Relaxed point defects in SeMg3S2 (P-3m1)

Each is one defect in a periodic cell, named by the atoms that it adds and removes. Nearby atoms may have rearranged, and its site needn't be the most stable one. Unless it was free, the lattice is the bulk crystal's, which may come from another functional.

Mg in place of one Se atom (Mg28S18Se8, charge -2), loosely relaxed in r2SCAN:
54
Lattice="-11.2316 0 0 -5.6158 -9.7269 0 -5.6158 3.2423 9.1711" pbc="T T T"
Se -3.754 -6.446 0.02
Mg -14.944 -4.32 1.544
Mg -7.499 -4.339 1.547
Mg -5.619 -1.043 1.547
Mg -13.157 -7.562 1.592
Mg -9.314 -7.571 1.597
Mg -11.236 -4.298 1.567
Mg -16.851 -7.642 1.667
Mg -12.97 -1.092 1.765
Mg -9.484 -1.116 1.763
S -11.234 -8.643 3.044
S -16.851 -5.402 3.098
S -13.098 -5.405 3.065
S -9.369 -5.399 3.06
S -14.972 -2.17 3.072
S -7.486 -2.16 3.08
S -11.231 -2.262 3.23
S -13.155 1.074 3.196
S -9.311 1.078 3.191
Mg -14.986 -6.491 4.569
Mg -11.227 -6.476 4.557
Mg -7.479 -6.487 4.562
Mg -13.134 -3.242 4.576
Mg -9.33 -3.241 4.579
Mg -5.615 -3.244 4.575
Mg -11.231 -0.007 4.595
Mg -7.484 0.004 4.584
Mg -3.753 0.004 4.587
S -11.234 -4.223 5.921
S -13.151 -7.56 5.951
S -9.303 -7.558 5.951
S -14.978 -4.326 6.073
S -7.491 -4.316 6.08
S -13.091 -1.077 6.088
S -9.369 -1.079 6.095
S -5.613 -1.084 6.054
S -11.237 2.154 6.108
Mg -12.972 -5.373 7.395
Mg -9.49 -5.383 7.387
Mg -5.615 1.139 7.465
Mg -16.846 -5.445 7.605
Mg -11.235 -2.189 7.585
Mg -7.518 -2.164 7.611
Mg -14.959 -2.148 7.6
Mg -13.157 1.089 7.563
Mg -9.303 1.088 7.557
Se -16.844 -3.278 9.149
Se -7.481 -0.036 9.132
Se -18.849 -6.479 9.164
Se -14.85 -6.482 9.164
Se -13.121 -3.211 9.167
Se -14.966 -0.043 9.159
Se -11.227 0.035 9.165
Mg -16.839 3.225 9.152

Mg in place of one Se atom (Mg28S18Se8, charge +1, atomic moments summing to 0.3 μB), relaxed in r2SCAN:
54
Lattice="-11.2316 0 0 -5.6158 -9.7269 0 -5.6158 3.2423 9.1711" pbc="T T T"
Mg -16.824 -9.706 0.001
Se -15.021 -6.555 0.009
Se -7.443 -6.552 0.01
Se -5.616 -3.243 0.007
Se -7.58 -0.001 0
Se -3.658 -0.001 -0.001
Mg -13.105 -7.568 1.617
Mg -9.358 -7.568 1.617
Mg -14.969 -4.322 1.587
Mg -11.232 -4.322 1.619
Mg -7.491 -4.322 1.589
Mg -5.615 -1.079 1.584
Mg -16.849 -7.439 1.824
Mg -13.166 -1.137 1.799
Mg -9.289 -1.143 1.811
S -16.846 -5.362 3.131
S -13.12 -5.401 3.073
S -9.342 -5.4 3.073
S -14.989 -2.171 3.118
S -7.469 -2.173 3.121
S -13.099 1.087 3.141
S -9.364 1.087 3.142
S -5.616 1.059 3.068
S -11.231 -2.177 3.153
Mg -11.231 -6.486 4.54
Mg -18.721 -6.489 4.589
Mg -14.972 -6.488 4.591
Mg -16.842 -3.238 4.586
Mg -13.095 -3.242 4.585
Mg -9.368 -3.242 4.585
Mg -11.232 -0.002 4.631
Mg -7.488 0.002 4.583
Mg -3.741 0.002 4.582
S -13.098 -7.573 6.034
S -9.362 -7.573 6.029
S -11.231 -4.31 6.016
S -7.466 -4.31 6.049
S -5.614 -1.117 6.045
S -16.847 -7.545 6.103
S -14.99 -4.312 6.052
S -13.119 -1.087 6.099
S -9.342 -1.087 6.099
Mg -13.172 -5.35 7.365
Mg -9.284 -5.345 7.353
Mg -5.616 0.963 7.363
Mg -16.847 -5.408 7.587
Mg -14.97 -2.165 7.584
Mg -11.231 -2.166 7.552
Mg -7.492 -2.165 7.585
Mg -13.105 1.081 7.554
Mg -9.358 1.08 7.556
Se -16.848 -3.246 9.164
Se -15.017 0.062 9.164
Se -7.448 0.058 9.162

Mg in place of one Se atom (Mg28S18Se8, charge +3, atomic moments summing to 0.3 μB), relaxed in r2SCAN:
54
Lattice="-11.2316 0 0 -5.6158 -9.7269 0 -5.6158 3.2423 9.1711" pbc="T T T"
Se -7.499 -6.535 0.002
Se -5.635 -3.262 0.008
Se -9.417 -3.196 0.009
Mg -15.68 -9.092 0.444
Mg -9.429 -7.571 1.603
Mg -13.068 -7.548 1.608
Mg -11.275 -4.376 1.6
Mg -14.986 -4.287 1.619
Mg -7.497 -4.33 1.608
Mg -5.592 -1.108 1.615
Mg -13.228 -1.154 1.695
Mg -5.878 -7.228 1.889
Mg -9.196 -1.491 1.928
S -9.531 0.962 2.881
S -13.172 -5.446 3.07
S -9.366 -5.403 3.093
S -14.983 -2.167 3.123
S -11.277 -2.194 3.077
S -5.675 1.048 3.078
S -1.909 1.064 3.081
S -16.83 -5.3 3.172
S -7.381 -2.215 3.184
Mg -11.277 -6.51 4.53
Mg -7.499 -6.489 4.585
Mg -14.989 -6.428 4.634
Mg -13.127 -3.262 4.579
Mg -9.373 -3.257 4.588
Mg -16.761 -3.198 4.623
Mg -11.29 -0.035 4.597
Mg -7.452 -0.038 4.626
Mg -3.772 -0.007 4.578
S -16.857 -7.566 6.044
S -7.39 -4.263 6.001
S -9.369 -1.102 6.045
S -13.115 -7.574 6.079
S -9.41 -7.558 6.076
S -11.263 -4.371 6.067
S -14.979 -4.294 6.077
S -13.137 -1.094 6.076
S -5.597 -1.095 6.075
Mg -9.189 -5.293 7.07
Mg -16.829 -5.409 7.539
Mg -13.219 -5.367 7.464
Mg -11.285 -2.147 7.521
Mg -7.48 -2.142 7.534
Mg -13.11 1.031 7.525
Mg -5.646 0.965 7.464
Mg -9.4 1.061 7.547
Mg -14.995 -2.164 7.577
Se -9.487 -3.39 9.119
Se -16.89 -3.263 9.143
Se -13.239 3.202 9.133
Se -7.491 0.029 9.158
Se -9.324 3.232 9.163

Mg in place of one Se atom (Mg28S18Se8, charge -1, atomic moments summing to 0.3 μB), loosely relaxed in r2SCAN:
54
Lattice="-11.2316 0 0 -5.6158 -9.7269 0 -5.6158 3.2423 9.1711" pbc="T T T"
Mg -5.615 -1.056 1.544
Mg -13.149 -7.57 1.6
Mg -9.319 -7.574 1.6
Mg -14.965 -4.325 1.551
Mg -11.232 -4.298 1.594
Mg -7.495 -4.326 1.553
Mg -16.845 -7.572 1.706
Mg -13.005 -1.109 1.772
Mg -9.455 -1.115 1.778
S -5.617 1.069 3.041
S -16.851 -5.396 3.109
S -13.109 -5.402 3.056
S -9.353 -5.404 3.057
S -14.965 -2.162 3.081
S -7.494 -2.159 3.085
S -11.234 -2.24 3.225
S -13.113 1.102 3.177
S -9.35 1.1 3.179
Mg -11.232 -6.478 4.536
Mg -14.972 -6.489 4.578
Mg -7.492 -6.491 4.58
Mg -13.121 -3.243 4.577
Mg -9.343 -3.242 4.576
Mg -5.615 -3.245 4.575
Mg -11.232 -0.006 4.618
Mg -7.493 0.005 4.571
Mg -3.739 0.006 4.568
S -11.231 -4.244 5.928
S -13.116 -7.585 5.971
S -9.348 -7.587 5.972
S -5.612 -1.092 6.04
S -16.847 -7.552 6.11
S -14.968 -4.328 6.067
S -7.498 -4.324 6.069
S -13.112 -1.08 6.094
S -9.353 -1.081 6.095
Mg -13.004 -5.37 7.381
Mg -9.459 -5.371 7.38
Mg -5.619 1.074 7.433
Mg -16.848 -5.427 7.607
Mg -14.969 -2.161 7.599
Mg -11.232 -2.183 7.557
Mg -7.498 -2.16 7.6
Mg -13.145 1.091 7.552
Mg -9.315 1.088 7.552
Se -18.838 -6.485 9.164
Se -14.859 -6.483 9.159
Se -16.848 -3.264 9.17
Se -13.1 -3.231 9.169
Se -9.366 -3.226 9.17
Se -14.978 -0.012 9.153
Se -11.232 0.023 9.154
Se -7.483 -0.015 9.152
Mg -5.611 3.23 9.156
